Relaxed structures from a DFT study of Au on W's site at the top of the slip by 1/2[11-1] on (112) in W (Im-3m)

They can include metastable forms and reference structures, such as a clean host or a free molecule. Learned potentials proposed many of the starting structures, and made any amorphous part.

A guest at one site (AuW101), relaxed in r2SCAN with the slip held:
102
Lattice="0 -8.9631 0 8.2331 4.4815 0 0.6495 -2.2408 22.1807" pbc="T T T"
W 0.916 -6.723 0.549
W 3.659 -6.721 0.547
W 0.916 -2.241 0.548
W 3.659 -2.243 0.547
W 6.402 -2.24 0.548
W 6.403 2.241 0.549
W 1.829 -4.482 1.84
W 4.575 -4.481 1.844
W 7.318 -4.482 1.843
W 1.83 -0.001 1.842
W 4.572 0 1.841
W 7.32 0 1.841
W 2.745 -6.722 3.138
W 2.745 -2.241 3.137
W 5.49 -2.239 3.136
W 8.232 -2.242 3.134
W 5.489 2.239 3.135
W 8.232 2.241 3.134
W 0.913 -8.963 4.432
W 0.914 -4.482 4.43
W 3.659 -4.482 4.426
W 6.405 -4.481 4.442
W 3.663 0 4.419
W 6.401 0 4.426
W 1.831 -6.723 5.727
W 4.574 -6.724 5.731
W 1.83 -2.241 5.726
W 4.573 -2.239 5.73
W 7.318 -2.247 5.722
W 7.318 2.247 5.721
W 2.745 -4.481 7.003
W 5.462 -4.48 7.006
W 8.245 -4.482 7.029
W 2.753 0 6.991
W 5.497 0 7.006
W 8.23 0 6.988
W 3.651 -6.752 8.328
W 0.909 -6.681 8.309
W 0.91 -2.28 8.308
W 3.649 -2.211 8.328
W 6.418 -2.245 8.301
W 6.417 2.244 8.299
Au 1.844 -8.961 9.573
W 1.838 -4.482 9.576
W 4.544 -4.481 9.594
W 7.197 -4.484 9.592
W 4.702 -0.001 9.584
W 7.319 0.001 9.605
W 1.545 -6.713 11.085
W 4.312 -6.685 11.115
W 4.315 -2.279 11.114
W 1.544 -2.249 11.083
W 7.066 -2.244 11.099
W 7.07 2.244 11.1
W 2.483 -8.963 12.356
W 2.479 -4.481 12.395
W 5.229 -4.482 12.391
W 7.962 -4.481 12.404
W 5.21 -0.001 12.359
W 7.978 0.001 12.388
W 0.652 -6.722 13.677
W 3.392 -6.724 13.682
W 6.137 -6.728 13.689
W 0.652 -2.24 13.678
W 3.393 -2.239 13.681
W 6.137 -2.235 13.689
W 1.567 -8.963 14.959
W 1.565 -4.481 14.964
W 4.311 -4.482 14.971
W 7.054 -4.481 14.965
W 4.304 0 14.952
W 7.051 0 14.958
W 2.479 -6.722 16.257
W 5.223 -6.721 16.258
W 2.478 -2.241 16.256
W 5.223 -2.242 16.258
W 7.969 -2.241 16.261
W 7.968 2.24 16.262
W 0.65 -8.963 17.55
W 3.395 -8.963 17.549
W 0.649 -4.481 17.551
W 3.393 -4.481 17.552
W 6.139 -4.482 17.556
W 6.138 0 17.55
W 1.564 -6.723 18.846
W 4.308 -6.723 18.846
W 7.054 -6.722 18.847
W 1.564 -2.24 18.847
W 4.309 -2.24 18.846
W 7.053 -2.241 18.846
W 2.478 -8.962 20.139
W 2.479 -4.481 20.14
W 5.223 -4.483 20.139
W 7.969 -4.482 20.141
W 5.223 0 20.139
W 7.969 0 20.139
W 0.649 -6.722 21.434
W 3.395 -6.722 21.434
W 6.138 -6.723 21.434
W 0.65 -2.241 21.435
W 3.393 -2.24 21.435
W 6.139 -2.24 21.435

A guest at one site (AuW101), relaxed in r2SCAN with the slip held:
102
Lattice="0 -8.9631 0 8.2331 4.4815 0 0.6495 -2.2408 22.1807" pbc="T T T"
W 0.917 -6.723 0.547
W 3.658 -6.722 0.545
W 0.914 -2.241 0.546
W 3.659 -2.24 0.547
W 6.402 -2.241 0.547
W 6.405 2.241 0.547
W 1.83 -4.482 1.84
W 4.574 -4.483 1.838
W 7.319 -4.481 1.839
W 1.829 0 1.841
W 4.574 0.002 1.839
W 7.318 -0.001 1.839
W 2.744 -6.722 3.134
W 2.744 -2.241 3.132
W 5.494 -2.24 3.14
W 8.229 -2.241 3.131
W 5.487 2.241 3.132
W 8.234 2.24 3.135
W 0.916 -8.965 4.427
W 0.915 -4.479 4.427
W 3.66 -4.478 4.423
W 6.402 -4.48 4.426
W 3.661 -0.003 4.424
W 6.401 -0.002 4.427
W 1.833 -6.722 5.696
W 4.575 -6.722 5.721
W 1.83 -2.24 5.723
W 4.559 -2.241 5.72
W 7.339 -2.241 5.739
W 7.308 2.241 5.709
W 2.742 -4.503 7.008
W 5.494 -4.476 6.991
W 8.23 -4.503 7.002
W 2.742 0.022 7.009
W 5.495 -0.005 6.992
W 8.23 0.021 7.002
W 3.712 -6.721 8.293
W 0.931 -2.241 8.301
W 3.66 -2.242 8.299
W 6.348 -2.24 8.287
W 6.415 2.241 8.31
Au 0.89 -6.723 8.408
W 1.879 -9.01 9.618
W 4.547 -4.465 9.597
W 7.298 -4.46 9.561
W 1.879 -4.438 9.618
W 4.547 -0.013 9.596
W 7.294 -0.021 9.563
W 1.612 -6.724 11.099
W 4.305 -6.722 11.099
W 1.535 -2.241 11.12
W 4.302 -2.239 11.1
W 7.023 -2.239 11.116
W 7.075 2.239 11.076
W 2.478 -8.957 12.384
W 2.478 -4.489 12.381
W 5.226 -4.488 12.392
W 7.966 -4.479 12.384
W 5.226 0.007 12.392
W 7.967 -0.002 12.385
W 0.653 -6.722 13.674
W 3.397 -6.722 13.687
W 6.14 -6.722 13.679
W 0.647 -2.241 13.691
W 3.391 -2.241 13.687
W 6.136 -2.24 13.683
W 1.563 -8.96 14.965
W 1.563 -4.485 14.967
W 4.309 -4.48 14.966
W 7.054 -4.481 14.965
W 4.309 -0.001 14.965
W 7.053 -0.001 14.966
W 2.479 -6.722 16.257
W 5.225 -6.722 16.259
W 2.48 -2.241 16.26
W 5.224 -2.242 16.259
W 7.967 -2.241 16.256
W 7.967 2.241 16.258
W 0.649 -8.963 17.552
W 3.395 -8.963 17.553
W 0.649 -4.482 17.552
W 3.394 -4.482 17.554
W 6.138 -4.482 17.553
W 6.138 0.001 17.553
W 1.564 -6.722 18.846
W 4.308 -6.723 18.846
W 7.053 -6.723 18.845
W 1.564 -2.241 18.845
W 4.309 -2.24 18.847
W 7.053 -2.24 18.846
W 2.478 -8.963 20.14
W 2.479 -4.482 20.14
W 5.224 -4.482 20.14
W 7.969 -4.481 20.141
W 5.224 0 20.142
W 7.968 0.001 20.14
W 0.649 -6.723 21.434
W 3.394 -6.722 21.432
W 6.139 -6.722 21.434
W 0.65 -2.241 21.433
W 3.394 -2.242 21.432
W 6.137 -2.24 21.434

A guest at one site (AuW101), relaxed in r2SCAN with the slip held:
102
Lattice="0 -8.9631 0 8.2331 4.4815 0 0.6495 -2.2408 22.1807" pbc="T T T"
W 0.914 -6.723 0.545
W 3.659 -6.721 0.546
W 0.914 -2.24 0.545
W 3.658 -2.242 0.546
W 6.405 -2.24 0.545
W 6.404 2.239 0.544
W 1.828 -4.482 1.839
W 4.574 -4.482 1.838
W 7.323 -4.481 1.848
W 1.827 0 1.836
W 4.577 0 1.829
W 7.315 0 1.837
W 2.745 -6.722 3.129
W 2.746 -2.241 3.129
W 5.491 -2.243 3.129
W 8.23 -2.243 3.13
W 5.491 2.244 3.129
W 8.23 2.243 3.13
W 0.903 -4.481 4.414
W 3.662 -4.482 4.422
W 6.385 -4.482 4.433
W 3.671 0 4.39
W 6.407 0 4.426
W 0.927 -8.964 4.45
W 1.826 -6.684 5.704
W 4.57 -6.746 5.732
W 1.827 -2.277 5.705
W 4.57 -2.219 5.731
W 7.325 -2.247 5.717
W 7.325 2.246 5.718
W 2.749 -4.482 6.998
W 5.477 -4.482 7.007
W 8.181 -4.481 6.996
Au 2.736 0.002 7.033
W 5.542 -0.002 7.003
W 8.247 0 7.011
W 0.918 -6.742 8.282
W 3.669 -6.686 8.328
W 3.667 -2.276 8.325
W 0.918 -2.222 8.284
W 6.392 -2.24 8.309
W 6.392 2.241 8.309
W 1.797 -8.961 9.633
W 1.854 -4.482 9.592
W 4.571 -4.482 9.616
W 7.328 -4.481 9.594
W 4.547 -0.002 9.568
W 7.345 0 9.591
W 1.558 -6.732 11.096
W 4.317 -6.732 11.1
W 1.558 -2.231 11.098
W 4.322 -2.232 11.1
W 7.048 -2.241 11.104
W 7.048 2.242 11.102
W 2.478 -8.964 12.397
W 2.484 -4.482 12.376
W 5.224 -4.482 12.401
W 7.969 -4.482 12.391
W 5.219 0.001 12.38
W 7.967 0.001 12.384
W 0.649 -6.72 13.687
W 3.393 -6.723 13.685
W 6.139 -6.723 13.689
W 0.649 -2.243 13.686
W 3.394 -2.24 13.685
W 6.139 -2.241 13.688
W 1.563 -8.963 14.969
W 1.565 -4.481 14.963
W 4.309 -4.481 14.967
W 7.054 -4.482 14.969
W 4.309 -0.001 14.968
W 7.052 0 14.964
W 2.479 -6.722 16.259
W 5.223 -6.722 16.26
W 2.479 -2.241 16.26
W 5.224 -2.24 16.259
W 7.968 -2.24 16.261
W 7.969 2.24 16.261
W 0.65 -8.963 17.553
W 3.394 -8.963 17.553
W 0.65 -4.482 17.551
W 3.394 -4.482 17.553
W 6.138 -4.482 17.554
W 6.138 0 17.554
W 1.565 -6.722 18.847
W 4.308 -6.723 18.847
W 7.053 -6.723 18.846
W 1.564 -2.24 18.847
W 4.308 -2.241 18.848
W 7.053 -2.241 18.847
W 2.479 -8.963 20.141
W 2.479 -4.481 20.14
W 5.224 -4.483 20.138
W 7.967 -4.481 20.141
W 5.223 0.001 20.139
W 7.968 0 20.141
W 0.651 -6.722 21.433
W 3.394 -6.722 21.433
W 6.138 -6.721 21.435
W 0.648 -2.242 21.434
W 3.394 -2.241 21.433
W 6.138 -2.241 21.433

A guest at one site (AuW101), relaxed in r2SCAN with the slip held:
102
Lattice="0 -8.9631 0 8.2331 4.4815 0 0.6495 -2.2408 22.1807" pbc="T T T"
Au 0.916 -6.724 0.544
W 3.711 -6.723 0.548
W 0.914 -2.241 0.548
W 3.654 -2.241 0.543
W 6.352 -2.24 0.549
W 6.408 2.241 0.554
W 4.562 -4.483 1.847
W 7.325 -4.459 1.83
W 4.562 0.002 1.847
W 7.325 -0.022 1.829
W 1.835 -4.441 1.864
W 1.835 -0.042 1.865
W 2.729 -6.723 3.112
W 2.754 -2.241 3.149
W 5.488 -2.241 3.138
W 5.508 2.241 3.13
W 8.231 2.241 3.141
W 8.222 -2.24 3.184
W 0.914 -8.965 4.435
W 0.913 -4.479 4.435
W 3.663 -4.485 4.434
W 6.401 -4.485 4.434
W 3.663 0.004 4.434
W 6.401 0.004 4.434
W 1.833 -6.723 5.729
W 4.568 -6.722 5.715
W 1.83 -2.241 5.725
W 4.578 -2.241 5.725
W 7.316 -2.241 5.735
W 7.318 2.241 5.725
W 2.745 -4.482 7.004
W 5.487 -4.48 7.007
W 8.234 -4.482 7.005
W 2.745 0 7.005
W 5.487 -0.001 7.006
W 8.234 0 7.005
W 0.919 -6.724 8.303
W 3.662 -6.721 8.301
W 0.914 -2.241 8.304
W 3.654 -2.241 8.303
W 6.403 -2.241 8.306
W 6.403 2.241 8.301
W 1.829 -8.962 9.59
W 1.829 -4.482 9.591
W 4.572 -4.48 9.59
W 7.32 -4.484 9.594
W 4.577 -0.003 9.59
W 7.317 0.003 9.59
W 1.56 -6.722 11.099
W 4.309 -6.72 11.095
W 1.565 -2.242 11.098
W 4.31 -2.242 11.096
W 7.052 -2.238 11.097
W 7.057 2.239 11.097
W 2.48 -8.963 12.386
W 2.478 -4.482 12.386
W 5.226 -4.483 12.385
W 7.967 -4.481 12.386
W 5.222 0 12.388
W 7.968 0.001 12.388
W 0.649 -6.722 13.685
W 3.395 -6.72 13.682
W 6.137 -6.723 13.685
W 0.65 -2.24 13.685
W 3.395 -2.244 13.682
W 6.137 -2.24 13.685
W 1.565 -8.963 14.963
W 1.564 -4.482 14.963
W 4.308 -4.482 14.967
W 7.052 -4.481 14.965
W 4.308 0 14.962
W 7.055 0 14.964
W 2.478 -6.721 16.258
W 5.224 -6.724 16.256
W 2.479 -2.241 16.258
W 5.224 -2.24 16.256
W 7.967 -2.242 16.257
W 7.968 2.242 16.258
W 0.645 -8.963 17.548
W 3.396 -8.963 17.54
W 0.648 -4.481 17.552
W 3.394 -4.482 17.551
W 6.144 -4.482 17.562
W 6.135 0 17.55
W 1.565 -6.72 18.841
W 4.312 -6.719 18.842
W 7.048 -6.718 18.842
W 1.565 -2.244 18.841
W 4.312 -2.244 18.842
W 7.049 -2.245 18.843
W 2.489 -8.963 20.091
W 2.482 -4.482 20.135
W 5.203 -4.481 20.148
W 5.224 0 20.138
W 7.958 0 20.127
W 7.984 -4.481 20.165
W 0.645 -6.681 21.414
W 3.387 -6.745 21.446
W 6.15 -6.722 21.43
W 0.645 -2.281 21.412
W 3.386 -2.218 21.447
W 6.15 -2.242 21.428

A guest at one site (AuW101), relaxed in r2SCAN with the slip held:
102
Lattice="0 -8.9631 0 8.2331 4.4815 0 0.6495 -2.2408 22.1807" pbc="T T T"
W 6.411 -2.218 0.537
W 6.411 2.218 0.536
W 0.92 -6.764 0.57
W 3.647 -6.721 0.553
W 0.919 -2.2 0.571
W 3.647 -2.242 0.553
W 1.814 -4.482 1.817
W 4.595 -4.482 1.835
W 7.316 -4.482 1.847
W 4.573 0 1.844
W 1.839 0 1.855
W 7.307 0 1.89
W 2.749 -6.718 3.14
W 2.748 -2.245 3.14
W 5.485 -2.246 3.14
W 8.232 -2.243 3.141
W 5.485 2.245 3.14
W 8.233 2.243 3.142
W 0.916 -8.964 4.431
W 0.918 -4.482 4.434
W 3.653 -4.481 4.421
W 6.403 -4.481 4.431
W 3.663 0 4.431
W 6.402 0 4.441
W 1.83 -6.722 5.725
W 4.573 -6.724 5.727
W 1.83 -2.241 5.725
W 4.573 -2.239 5.726
W 7.319 -2.242 5.726
W 7.319 2.241 5.725
W 2.746 -4.482 7.002
W 5.49 -4.482 7.002
W 8.233 -4.481 7.005
W 2.742 0 7.004
W 5.489 0 7.006
W 8.232 0 7.005
W 0.916 -6.723 8.302
W 3.66 -6.722 8.302
W 0.915 -2.24 8.302
W 3.657 -2.241 8.302
W 6.403 -2.243 8.306
W 6.403 2.243 8.306
W 1.831 -8.962 9.59
W 1.831 -4.482 9.591
W 4.569 -4.479 9.591
W 7.319 -4.481 9.591
W 4.573 -0.002 9.589
W 7.32 0 9.588
W 1.562 -6.722 11.1
W 4.309 -6.721 11.099
W 1.564 -2.241 11.097
W 4.314 -2.243 11.098
W 7.052 -2.24 11.098
W 7.051 2.24 11.099
W 2.479 -8.965 12.382
W 2.479 -4.48 12.383
W 5.225 -4.481 12.386
W 7.967 -4.482 12.387
W 5.223 0 12.387
W 7.967 0.001 12.386
W 0.65 -6.722 13.683
W 3.393 -6.722 13.683
W 6.14 -6.723 13.684
W 0.65 -2.241 13.683
W 3.393 -2.241 13.686
W 6.137 -2.24 13.686
W 1.564 -8.964 14.963
W 1.564 -4.481 14.963
W 4.309 -4.483 14.962
W 7.053 -4.481 14.963
W 4.309 0.001 14.962
W 7.053 -0.001 14.963
W 2.481 -6.722 16.248
W 5.22 -6.722 16.257
W 2.479 -2.241 16.258
W 5.23 -2.241 16.268
W 7.965 -2.241 16.254
W 7.966 2.241 16.258
W 0.65 -8.966 17.547
W 3.398 -8.967 17.549
W 0.65 -4.479 17.547
W 3.397 -4.477 17.548
W 6.134 -4.477 17.549
W 6.134 -0.005 17.549
W 1.576 -6.722 18.798
W 4.31 -6.723 18.844
W 7.044 -6.722 18.833
W 1.567 -2.241 18.842
W 4.287 -2.241 18.853
W 7.068 -2.24 18.871
W 5.236 -4.481 20.135
W 7.964 -4.523 20.117
W 5.235 -0.001 20.135
W 7.962 0.042 20.118
W 2.471 -8.94 20.152
W 2.472 -4.505 20.152
Au 0.649 -6.722 21.434
W 3.445 -6.723 21.434
W 6.142 -6.722 21.441
W 0.649 -2.241 21.434
W 3.39 -2.241 21.428
W 6.087 -2.241 21.435
